Relaxed structures from a DFT study of Sb on C's site at the coherent twin boundary on (111) in C (Fd-3m)

They can include metastable forms and reference structures, such as a clean host or a free molecule. Learned potentials proposed many of the starting structures, and made any amorphous part.

A guest at one site (C431Sb, charge +1), relaxed in r2SCAN:
432
Lattice="7.5515 -4.3599 0 0 8.7197 0 0 0 37.0507" pbc="T T T"
C 3.768 -2.176 1.468
C 6.289 -2.179 1.476
C 0 0 1.485
C 2.521 0.002 1.476
C 5.035 0 1.479
C 1.263 2.181 1.476
C 3.784 2.184 1.468
C 6.294 2.175 1.476
C 0 4.35 1.468
C 2.517 4.36 1.479
C 5.031 4.362 1.476
C 1.258 6.535 1.476
C 5.018 -2.897 1.973
C 1.261 -0.728 1.992
C 3.774 -0.724 1.991
C 6.292 -0.73 1.991
C 0 1.456 1.992
C 2.534 1.463 1.973
C 5.038 1.453 1.991
C 1.26 3.63 1.991
C 3.778 3.635 1.991
C 6.291 3.632 1.992
C 0 5.793 1.973
C 2.514 5.813 1.991
C 5.004 -2.889 3.495
C 1.271 -0.734 3.534
C 3.776 -0.721 3.536
C 6.288 -0.73 3.536
C 0 1.467 3.534
C 2.548 1.471 3.495
C 5.039 1.45 3.536
C 1.264 3.63 3.536
C 3.776 3.639 3.536
C 6.281 3.626 3.534
C 0 5.777 3.495
C 2.513 5.81 3.536
C 6.236 -3.6 4.003
C 5.024 -1.444 4.05
C 3.79 0.731 4.05
C 6.29 0.712 4.05
C 1.316 0.759 4.003
C 2.528 2.916 4.05
C 1.262 5.072 4.05
C 3.762 5.091 4.05
C 0 7.2 4.003
C 2.522 -1.456 4.056
C 0 2.912 4.056
C 5.03 2.904 4.056
C 6.029 -3.481 5.501
C 1.523 0.879 5.501
C 0 6.961 5.501
C 2.521 -1.456 5.604
C 5.003 -1.415 5.614
C 3.826 0.735 5.614
C 6.275 0.679 5.614
C 0 2.911 5.604
C 2.549 2.945 5.614
C 5.031 2.904 5.604
C 1.277 5.039 5.614
C 3.726 5.094 5.614
C 3.763 -2.173 6.136
C 6.236 -2.121 6.122
Sb 0 0 6.135
C 2.597 0.02 6.122
C 5.035 0 6.132
C 6.271 2.1 6.122
C 1.316 2.239 6.122
C 3.789 2.187 6.136
C 0 4.344 6.136
C 2.517 4.36 6.132
C 4.955 4.38 6.122
C 1.281 6.46 6.122
C 3.767 -2.175 7.69
C 6.279 -2.176 7.7
C 2.529 0.01 7.7
C 5.035 0 7.689
C 1.273 2.184 7.7
C 3.785 2.185 7.69
C 6.297 2.165 7.7
C 0 4.35 7.69
C 2.517 4.36 7.689
C 5.023 4.37 7.7
C 1.255 6.525 7.7
C 0 0 8.006
C 5.025 -2.902 8.218
C 3.778 -0.724 8.214
C 6.29 -0.726 8.214
C 5.036 1.45 8.214
C 2.527 1.458 8.218
C 1.262 3.634 8.214
C 3.774 3.636 8.214
C 0 5.802 8.218
C 2.516 5.809 8.214
C 1.285 -0.742 8.294
C 0 1.483 8.294
C 6.268 3.618 8.294
C 5.034 -2.907 9.792
C 1.285 -0.742 9.837
C 3.78 -0.727 9.789
C 6.292 -0.723 9.789
C 5.032 1.45 9.789
C 0 1.483 9.837
C 2.518 1.453 9.792
C 1.261 3.637 9.789
C 3.772 3.632 9.789
C 6.267 3.618 9.837
C 0 5.812 9.792
C 2.52 5.81 9.789
C 3.777 -2.181 10.306
C 6.288 -2.171 10.323
C 0 0 10.338
C 2.529 0 10.323
C 5.035 0 10.305
C 1.264 2.189 10.323
C 3.775 2.179 10.306
C 6.288 2.17 10.323
C 0 4.361 10.306
C 2.517 4.36 10.305
C 5.023 4.359 10.323
C 1.264 6.53 10.323
C 3.776 -2.18 11.849
C 5.035 0 11.849
C 3.776 2.18 11.849
C 0 4.359 11.849
C 2.517 4.36 11.849
C 6.288 -2.176 11.857
C 0 0 11.863
C 2.524 0.002 11.857
C 1.264 2.184 11.857
C 6.292 2.173 11.857
C 5.028 4.362 11.857
C 1.26 6.533 11.857
C 6.29 -3.632 12.368
C 2.519 -1.454 12.365
C 5.032 -1.452 12.366
C 1.262 0.728 12.368
C 3.779 0.728 12.366
C 6.293 0.723 12.366
C 0 2.908 12.365
C 2.52 2.908 12.366
C 5.033 2.905 12.365
C 1.259 5.083 12.366
C 3.773 5.087 12.366
C 0 7.263 12.368
C 6.292 -3.633 13.904
C 2.518 -1.454 13.903
C 5.033 -1.453 13.904
C 1.26 0.727 13.904
C 3.778 0.727 13.904
C 6.293 0.724 13.904
C 0 2.907 13.903
C 2.519 2.907 13.904
C 5.034 2.906 13.903
C 1.259 5.084 13.904
C 3.774 5.087 13.904
C 0 7.265 13.904
C 5.033 -2.906 14.416
C 1.259 -0.727 14.415
C 3.776 -0.726 14.416
C 6.293 -0.727 14.416
C 0 1.453 14.415
C 2.519 1.454 14.416
C 5.035 1.453 14.416
C 1.259 3.633 14.416
C 3.776 3.633 14.416
C 6.293 3.633 14.415
C 0 5.811 14.416
C 2.517 5.813 14.416
C 5.034 -2.907 15.953
C 1.259 -0.727 15.953
C 3.776 -0.727 15.953
C 6.293 -0.727 15.953
C 0 1.453 15.953
C 2.518 1.453 15.953
C 5.035 1.453 15.953
C 1.259 3.633 15.953
C 3.776 3.633 15.953
C 6.293 3.633 15.953
C 0 5.812 15.953
C 2.517 5.813 15.953
C 3.776 -2.18 16.465
C 6.293 -2.18 16.465
C 0 0 16.465
C 2.517 0 16.465
C 5.035 0 16.465
C 1.259 2.18 16.465
C 3.776 2.18 16.465
C 6.293 2.179 16.465
C 0 4.359 16.465
C 2.517 4.36 16.465
C 5.035 4.36 16.465
C 1.259 6.539 16.465
C 3.776 -2.18 18.003
C 6.293 -2.18 18.003
C 0 0 18.002
C 2.517 0 18.003
C 5.035 0 18.003
C 1.259 2.18 18.003
C 3.776 2.18 18.003
C 6.293 2.18 18.003
C 0 4.359 18.003
C 2.517 4.36 18.003
C 5.035 4.36 18.003
C 1.259 6.539 18.003
C 6.293 -3.634 18.514
C 2.517 -1.454 18.514
C 5.035 -1.454 18.514
C 1.259 0.726 18.514
C 3.776 0.726 18.514
C 6.293 0.726 18.514
C 0 2.906 18.514
C 2.517 2.906 18.514
C 5.035 2.906 18.514
C 1.259 5.086 18.514
C 3.776 5.086 18.514
C 0 7.266 18.514
C 6.293 -3.634 20.052
C 2.517 -1.454 20.052
C 5.035 -1.454 20.052
C 1.259 0.726 20.052
C 3.776 0.726 20.052
C 6.293 0.726 20.052
C 0 2.906 20.052
C 2.517 2.906 20.052
C 5.035 2.906 20.052
C 1.259 5.086 20.052
C 3.776 5.086 20.052
C 0 7.266 20.052
C 5.035 -2.907 20.564
C 1.259 -0.727 20.564
C 3.776 -0.727 20.564
C 6.293 -0.727 20.564
C 0 1.453 20.564
C 2.517 1.453 20.564
C 5.035 1.453 20.564
C 1.259 3.633 20.564
C 3.776 3.633 20.564
C 6.293 3.633 20.564
C 0 5.813 20.564
C 2.517 5.813 20.564
C 5.035 -2.907 22.101
C 1.259 -0.727 22.101
C 3.776 -0.727 22.101
C 6.293 -0.727 22.101
C 0 1.453 22.101
C 2.517 1.453 22.101
C 5.035 1.453 22.101
C 1.259 3.633 22.101
C 3.776 3.633 22.101
C 6.293 3.633 22.101
C 0 5.813 22.101
C 2.517 5.813 22.101
C 3.776 -2.18 22.613
C 6.293 -2.18 22.613
C 0 0 22.613
C 2.517 0 22.613
C 5.035 0 22.613
C 1.259 2.18 22.613
C 3.776 2.18 22.613
C 6.293 2.18 22.613
C 0 4.36 22.613
C 2.517 4.36 22.613
C 5.035 4.36 22.613
C 1.259 6.539 22.613
C 3.776 -2.18 24.151
C 6.293 -2.18 24.151
C 0 0 24.151
C 2.517 0 24.151
C 5.035 0 24.151
C 1.259 2.18 24.151
C 3.776 2.18 24.151
C 6.293 2.18 24.151
C 0 4.36 24.151
C 2.517 4.36 24.151
C 5.035 4.36 24.151
C 1.259 6.539 24.151
C 6.293 -3.634 24.663
C 2.517 -1.454 24.663
C 5.035 -1.454 24.663
C 1.259 0.726 24.663
C 3.776 0.726 24.663
C 6.293 0.726 24.663
C 0 2.906 24.663
C 2.517 2.906 24.663
C 5.035 2.906 24.663
C 1.259 5.086 24.663
C 3.776 5.086 24.663
C 0 7.266 24.663
C 6.293 -3.634 26.199
C 2.517 -1.454 26.199
C 5.035 -1.454 26.199
C 1.259 0.726 26.199
C 3.776 0.726 26.199
C 6.293 0.726 26.199
C 0 2.906 26.199
C 2.517 2.906 26.199
C 5.035 2.906 26.199
C 1.259 5.086 26.199
C 3.776 5.086 26.199
C 0 7.266 26.199
C 5.035 -2.907 26.714
C 1.259 -0.727 26.714
C 3.776 -0.727 26.714
C 6.293 -0.727 26.714
C 0 1.453 26.714
C 2.517 1.453 26.714
C 5.035 1.453 26.714
C 1.259 3.633 26.714
C 3.776 3.633 26.714
C 6.293 3.633 26.714
C 0 5.813 26.714
C 2.517 5.813 26.714
C 5.035 -2.907 28.276
C 1.259 -0.727 28.276
C 3.776 -0.727 28.276
C 6.293 -0.727 28.276
C 0 1.453 28.276
C 2.517 1.453 28.276
C 5.035 1.453 28.276
C 1.259 3.633 28.276
C 3.776 3.633 28.276
C 6.293 3.633 28.276
C 0 5.813 28.276
C 2.517 5.813 28.276
C 6.293 -3.634 28.792
C 2.517 -1.454 28.792
C 5.035 -1.454 28.792
C 1.259 0.726 28.792
C 3.776 0.726 28.792
C 6.293 0.726 28.792
C 0 2.906 28.792
C 2.517 2.906 28.792
C 5.035 2.906 28.792
C 1.259 5.086 28.792
C 3.776 5.086 28.792
C 0 7.266 28.792
C 6.293 -3.634 30.328
C 2.517 -1.454 30.328
C 5.035 -1.454 30.328
C 1.259 0.726 30.328
C 3.776 0.726 30.328
C 6.293 0.726 30.328
C 0 2.906 30.328
C 2.517 2.906 30.328
C 5.035 2.906 30.328
C 1.259 5.086 30.328
C 3.776 5.086 30.328
C 0 7.266 30.328
C 3.776 -2.18 30.84
C 6.293 -2.18 30.84
C 0 0 30.84
C 2.517 0 30.84
C 5.035 0 30.84
C 1.259 2.18 30.84
C 3.776 2.18 30.84
C 6.293 2.18 30.84
C 0 4.36 30.84
C 2.517 4.36 30.84
C 5.035 4.36 30.84
C 1.259 6.539 30.84
C 3.776 -2.18 32.377
C 6.293 -2.18 32.377
C 0 0 32.377
C 2.517 0 32.377
C 5.035 0 32.377
C 1.259 2.18 32.377
C 3.776 2.18 32.377
C 6.293 2.18 32.377
C 0 4.36 32.377
C 2.517 4.36 32.377
C 5.035 4.36 32.377
C 1.259 6.54 32.377
C 5.035 -2.907 32.889
C 1.259 -0.727 32.889
C 3.776 -0.727 32.889
C 6.293 -0.727 32.889
C 0 1.453 32.889
C 2.517 1.453 32.889
C 5.035 1.453 32.889
C 1.259 3.633 32.889
C 3.776 3.633 32.889
C 6.294 3.633 32.889
C 0 5.813 32.889
C 2.517 5.813 32.889
C 5.035 -2.907 34.427
C 1.258 -0.727 34.426
C 3.776 -0.727 34.426
C 6.293 -0.727 34.426
C 0 1.452 34.426
C 2.517 1.453 34.427
C 5.035 1.453 34.426
C 1.259 3.633 34.426
C 3.776 3.633 34.426
C 6.294 3.633 34.426
C 0 5.813 34.427
C 2.517 5.813 34.426
C 6.294 -3.634 34.939
C 2.516 -1.453 34.937
C 5.034 -1.453 34.939
C 1.259 0.726 34.939
C 3.776 0.726 34.939
C 6.293 0.726 34.939
C 0 2.905 34.937
C 2.518 2.907 34.939
C 5.036 2.907 34.937
C 1.259 5.086 34.939
C 3.776 5.086 34.939
C 0 7.266 34.939
C 6.293 -3.634 36.478
C 2.516 -1.453 36.474
C 5.033 -1.453 36.476
C 1.259 0.726 36.478
C 3.777 0.727 36.476
C 6.293 0.725 36.476
C 0 2.904 36.474
C 2.519 2.907 36.476
C 5.036 2.907 36.474
C 1.259 5.085 36.476
C 3.775 5.087 36.476
C 0 7.266 36.478
C 3.771 -2.178 36.985
C 6.293 -2.18 36.988
C 0 0 36.993
C 2.518 0 36.988
C 5.035 0 36.99
C 1.259 2.18 36.988
C 3.781 2.182 36.985
C 6.293 2.179 36.988
C 0 4.354 36.985
C 2.517 4.36 36.99
C 5.034 4.36 36.988
C 1.259 6.539 36.988

A guest at one site (C431Sb, charge +1), relaxed in r2SCAN:
432
Lattice="7.5515 -4.3599 0 0 8.7197 0 0 0 37.0507" pbc="T T T"
C 6.279 -2.172 1.46
C 2.526 -0.005 1.467
C 5.036 0.001 1.483
C 7.55 0 1.483
C 1.259 2.189 1.467
C 3.79 2.188 1.46
C 6.294 2.178 1.483
C 2.519 4.36 1.483
C 5.033 4.361 1.483
C 7.543 4.355 1.467
C 1.259 6.523 1.46
C 3.775 6.538 1.483
C 7.522 -2.89 1.952
C 3.78 -0.73 1.996
C 6.291 -0.725 1.996
C 2.547 1.47 1.952
C 5.037 1.454 1.996
C 1.259 3.638 1.996
C 3.778 3.635 1.996
C 6.289 3.63 1.996
C 0 5.81 1.996
C 2.518 5.81 1.996
C 5.032 5.813 1.996
C 1.259 7.959 1.952
C 7.523 -2.89 3.467
C 3.785 -0.732 3.546
C 6.293 -0.725 3.547
C 2.546 1.469 3.467
C 5.037 1.452 3.547
C 7.55 1.451 3.547
C 1.259 3.643 3.546
C 3.776 3.635 3.547
C 6.284 3.627 3.546
C 2.519 5.811 3.547
C 5.032 5.812 3.547
C 1.259 7.959 3.467
C 1.259 0.726 3.739
C 2.532 -1.459 4.06
C 5.043 -1.458 4.07
C 3.788 0.717 4.06
C 6.293 0.726 4.068
C 0.003 2.921 4.06
C 2.515 2.921 4.06
C 5.026 2.901 4.07
C 7.538 2.901 4.06
C 1.259 5.095 4.07
C 3.776 5.086 4.068
C 6.281 5.076 4.06
C 5.048 -1.461 5.624
C 7.529 -1.375 5.638
Sb 1.259 0.726 5.613
C 3.856 0.706 5.638
C 6.293 0.726 5.627
C 7.495 2.847 5.638
C 5.021 2.898 5.624
C 2.54 2.985 5.638
C 1.259 5.101 5.624
C 3.776 5.086 5.627
C 6.213 5.066 5.638
C 2.575 7.206 5.638
C 5.084 -0.009 6.146
C 7.534 0.047 6.146
C 6.261 2.14 6.146
C 2.535 4.407 6.146
C 4.985 4.351 6.146
C 3.808 6.5 6.146
C 6.289 -2.178 6.156
C 3.78 2.182 6.156
C 1.259 6.535 6.156
C 2.78 -0.152 6.256
C 1.259 2.483 6.256
C 7.289 4.208 6.256
C 6.289 -2.178 7.704
C 5.049 -0.005 7.708
C 7.548 0.014 7.708
C 3.781 2.182 7.704
C 6.282 2.169 7.708
C 2.521 4.374 7.708
C 5.02 4.355 7.708
C 1.259 6.534 7.704
C 3.787 6.529 7.708
C 2.574 -0.033 7.753
C 1.259 2.245 7.753
C 7.495 4.327 7.753
C 7.54 -2.9 8.226
C 6.299 -0.723 8.226
C 5.035 1.446 8.226
C 2.529 1.46 8.226
C 7.546 1.456 8.226
C 3.77 3.637 8.226
C 2.524 5.815 8.226
C 5.034 5.806 8.226
C 1.259 7.979 8.226
C 3.807 -0.745 8.266
C 6.262 3.615 8.266
C 1.259 3.669 8.266
C 7.549 -2.906 9.793
C 3.792 -0.736 9.811
C 6.297 -0.726 9.795
C 5.033 1.449 9.795
C 2.52 1.454 9.793
C 7.549 1.456 9.795
C 3.772 3.633 9.795
C 6.277 3.623 9.811
C 1.259 3.651 9.811
C 2.52 5.816 9.795
C 5.036 5.809 9.795
C 1.259 7.99 9.793
C 6.293 -2.18 10.31
C 2.521 -0.003 10.309
C 5.04 -0.002 10.318
C 7.55 0.005 10.318
C 1.259 2.183 10.309
C 3.776 2.179 10.31
C 6.289 2.175 10.318
C 2.519 4.365 10.318
C 5.029 4.358 10.318
C 7.548 4.357 10.309
C 1.259 6.539 10.31
C 3.78 6.535 10.318
C 6.293 -2.181 11.849
C 0 -0.001 11.848
C 2.518 -0.001 11.848
C 1.259 2.18 11.848
C 3.776 2.179 11.849
C 1.259 6.54 11.849
C 5.038 0 11.853
C 7.55 0.002 11.853
C 6.292 2.177 11.853
C 2.519 4.362 11.853
C 5.032 4.36 11.853
C 3.777 6.537 11.853
C 6.293 -3.634 12.361
C 2.518 -1.454 12.361
C 5.036 -1.454 12.363
C 1.259 0.726 12.36
C 3.776 0.726 12.361
C 6.293 0.726 12.367
C 0 2.906 12.361
C 2.518 2.906 12.361
C 5.034 2.906 12.363
C 1.259 5.087 12.363
C 3.776 5.086 12.367
C 0 7.266 12.361
C 6.293 -3.634 13.899
C 2.517 -1.454 13.899
C 5.035 -1.454 13.901
C 1.259 0.726 13.899
C 3.776 0.726 13.899
C 6.293 0.726 13.902
C 0 2.906 13.899
C 2.517 2.906 13.899
C 5.034 2.906 13.901
C 1.259 5.087 13.901
C 3.776 5.086 13.902
C 0 7.266 13.899
C 5.035 -2.907 14.413
C 1.259 -0.727 14.411
C 3.776 -0.727 14.411
C 6.293 -0.727 14.413
C 0 1.453 14.411
C 2.517 1.453 14.411
C 5.034 1.453 14.413
C 1.259 3.633 14.411
C 3.776 3.632 14.413
C 6.293 3.633 14.411
C 0 5.813 14.413
C 2.517 5.813 14.413
C 1.259 -0.727 15.949
C 3.776 -0.727 15.949
C 0 1.453 15.949
C 2.517 1.453 15.949
C 1.259 3.633 15.949
C 6.293 3.633 15.949
C 5.035 -2.907 15.95
C 6.293 -0.727 15.95
C 5.034 1.453 15.95
C 3.776 3.632 15.95
C 0 5.813 15.95
C 2.517 5.813 15.95
C 3.776 -2.18 16.462
C 6.293 -2.181 16.462
C 0 0 16.461
C 2.517 0 16.461
C 5.035 -0.001 16.462
C 1.259 2.179 16.461
C 3.776 2.179 16.462
C 6.293 2.179 16.462
C 0 4.359 16.462
C 2.517 4.359 16.462
C 5.035 4.359 16.462
C 1.259 6.54 16.462
C 3.776 -2.18 17.999
C 6.293 -2.181 17.999
C 0 -0.001 17.999
C 2.517 -0.001 17.999
C 5.035 -0.001 17.999
C 1.259 2.179 17.999
C 3.776 2.179 17.999
C 6.293 2.179 17.999
C 0 4.359 17.999
C 2.517 4.359 17.999
C 5.035 4.359 17.999
C 1.259 6.539 17.999
C 6.293 -3.634 18.511
C 2.517 -1.454 18.511
C 5.035 -1.454 18.511
C 1.259 0.726 18.511
C 3.776 0.726 18.511
C 6.293 0.726 18.511
C 0 2.906 18.511
C 2.517 2.906 18.511
C 5.035 2.906 18.511
C 1.259 5.086 18.511
C 3.776 5.086 18.511
C 0 7.266 18.511
C 6.293 -3.634 20.049
C 2.517 -1.454 20.049
C 5.035 -1.454 20.049
C 1.259 0.726 20.049
C 3.776 0.726 20.049
C 6.293 0.726 20.049
C 0 2.906 20.049
C 2.517 2.906 20.049
C 5.035 2.906 20.049
C 1.259 5.086 20.049
C 3.776 5.086 20.049
C 0 7.266 20.049
C 5.035 -2.907 20.561
C 1.259 -0.727 20.561
C 3.776 -0.727 20.561
C 6.293 -0.727 20.561
C 0 1.453 20.561
C 2.517 1.453 20.561
C 5.035 1.453 20.561
C 1.259 3.633 20.561
C 3.776 3.633 20.561
C 6.293 3.633 20.561
C 0 5.813 20.561
C 2.517 5.813 20.561
C 5.035 -2.907 22.098
C 1.259 -0.727 22.098
C 3.776 -0.727 22.098
C 6.293 -0.727 22.098
C 0 1.453 22.098
C 2.517 1.453 22.098
C 5.035 1.453 22.098
C 1.259 3.633 22.098
C 3.776 3.633 22.098
C 6.293 3.633 22.098
C 0 5.813 22.098
C 2.517 5.813 22.098
C 3.776 -2.18 22.61
C 6.293 -2.18 22.61
C 0 -0.001 22.61
C 2.517 -0.001 22.61
C 5.035 -0.001 22.61
C 1.259 2.179 22.61
C 3.776 2.179 22.61
C 6.293 2.179 22.61
C 0 4.359 22.61
C 2.517 4.359 22.61
C 5.035 4.359 22.61
C 1.259 6.539 22.61
C 3.776 -2.18 24.148
C 6.293 -2.18 24.148
C 0 -0.001 24.148
C 2.517 -0.001 24.148
C 5.035 -0.001 24.148
C 1.259 2.179 24.148
C 3.776 2.179 24.148
C 6.293 2.179 24.148
C 0 4.359 24.148
C 2.517 4.359 24.148
C 5.035 4.359 24.148
C 1.259 6.539 24.148
C 6.293 -3.634 24.66
C 2.517 -1.454 24.66
C 5.035 -1.454 24.66
C 1.259 0.726 24.66
C 3.776 0.726 24.66
C 6.293 0.726 24.66
C 0 2.906 24.66
C 2.517 2.906 24.66
C 5.035 2.906 24.66
C 1.259 5.086 24.66
C 3.776 5.086 24.66
C 0 7.266 24.66
C 6.293 -3.634 26.196
C 2.517 -1.454 26.196
C 5.035 -1.454 26.196
C 1.259 0.726 26.196
C 3.776 0.726 26.196
C 6.293 0.726 26.196
C 0 2.906 26.196
C 2.517 2.906 26.196
C 5.035 2.906 26.196
C 1.259 5.086 26.196
C 3.776 5.086 26.196
C 0 7.266 26.196
C 5.035 -2.907 26.711
C 1.259 -0.727 26.711
C 3.776 -0.727 26.711
C 6.293 -0.727 26.711
C 0 1.453 26.711
C 2.517 1.453 26.711
C 5.035 1.453 26.711
C 1.259 3.633 26.712
C 3.776 3.633 26.711
C 6.293 3.633 26.712
C 0 5.813 26.711
C 2.517 5.813 26.711
C 5.035 -2.907 28.273
C 1.259 -0.727 28.273
C 3.776 -0.727 28.273
C 6.293 -0.727 28.273
C 0 1.453 28.273
C 2.517 1.453 28.273
C 5.035 1.453 28.273
C 1.259 3.633 28.273
C 3.776 3.633 28.273
C 6.293 3.633 28.273
C 0 5.813 28.273
C 2.517 5.813 28.273
C 6.293 -3.634 28.789
C 2.517 -1.454 28.789
C 5.035 -1.454 28.789
C 1.259 0.726 28.789
C 3.776 0.726 28.789
C 6.293 0.726 28.789
C 0 2.906 28.789
C 2.517 2.906 28.789
C 5.035 2.906 28.789
C 1.259 5.086 28.789
C 3.776 5.086 28.789
C 0 7.266 28.789
C 6.293 -3.634 30.325
C 2.517 -1.454 30.325
C 5.035 -1.454 30.325
C 1.259 0.726 30.325
C 3.776 0.726 30.325
C 6.293 0.726 30.325
C 0 2.906 30.325
C 2.517 2.906 30.325
C 5.035 2.906 30.325
C 1.259 5.086 30.325
C 3.776 5.086 30.325
C 0 7.266 30.325
C 3.776 -2.18 30.837
C 6.293 -2.18 30.837
C 0 0 30.837
C 2.517 0 30.837
C 5.035 0 30.837
C 1.259 2.179 30.837
C 3.776 2.179 30.837
C 6.293 2.179 30.837
C 0 4.359 30.837
C 2.517 4.359 30.837
C 5.035 4.359 30.837
C 1.259 6.539 30.837
C 3.776 -2.18 32.374
C 6.293 -2.18 32.375
C 0 0 32.374
C 2.517 0 32.374
C 5.034 0 32.374
C 1.259 2.179 32.374
C 3.776 2.179 32.375
C 6.293 2.179 32.374
C 0 4.359 32.374
C 2.517 4.359 32.374
C 5.035 4.36 32.374
C 1.259 6.539 32.375
C 5.034 -2.907 32.886
C 1.259 -0.727 32.887
C 3.776 -0.727 32.886
C 6.293 -0.727 32.886
C 0 1.453 32.887
C 2.517 1.453 32.887
C 5.035 1.453 32.886
C 1.259 3.632 32.886
C 3.776 3.633 32.886
C 6.294 3.633 32.886
C 0 5.812 32.886
C 2.517 5.812 32.886
C 5.034 -2.907 34.424
C 3.775 -0.727 34.423
C 6.292 -0.727 34.424
C 0 1.453 34.425
C 2.518 1.453 34.425
C 5.035 1.453 34.424
C 1.259 3.632 34.423
C 3.777 3.633 34.424
C 6.294 3.633 34.423
C 0 5.812 34.424
C 2.517 5.812 34.424
C 1.259 7.992 34.425
C 6.292 -3.634 34.936
C 5.032 -1.452 34.935
C 1.259 0.726 34.937
C 3.777 0.726 34.936
C 6.293 0.726 34.938
C -0.001 2.907 34.936
C 2.518 2.907 34.936
C 5.037 2.907 34.935
C 1.259 5.083 34.935
C 3.776 5.086 34.938
C 0 7.265 34.936
C 2.518 7.265 34.936
C 5.031 -1.452 36.472
C 7.549 -1.452 36.473
C 1.259 0.726 36.476
C 3.779 0.727 36.473
C 6.293 0.726 36.478
C 2.52 2.908 36.473
C 5.038 2.908 36.472
C 1.259 5.082 36.472
C 3.776 5.086 36.478
C 6.29 5.087 36.473
C 0 7.263 36.473
C 2.518 7.263 36.473
C 6.285 -2.175 36.979
C 2.521 -0.003 36.983
C 5.035 0 36.99
C 1.259 2.184 36.983
C 3.785 2.184 36.979
C 6.294 2.179 36.99
C 0 4.359 36.99
C 2.518 4.359 36.99
C 5.034 4.36 36.99
C 7.548 4.357 36.983
C 1.259 6.529 36.979
C 3.775 6.539 36.99
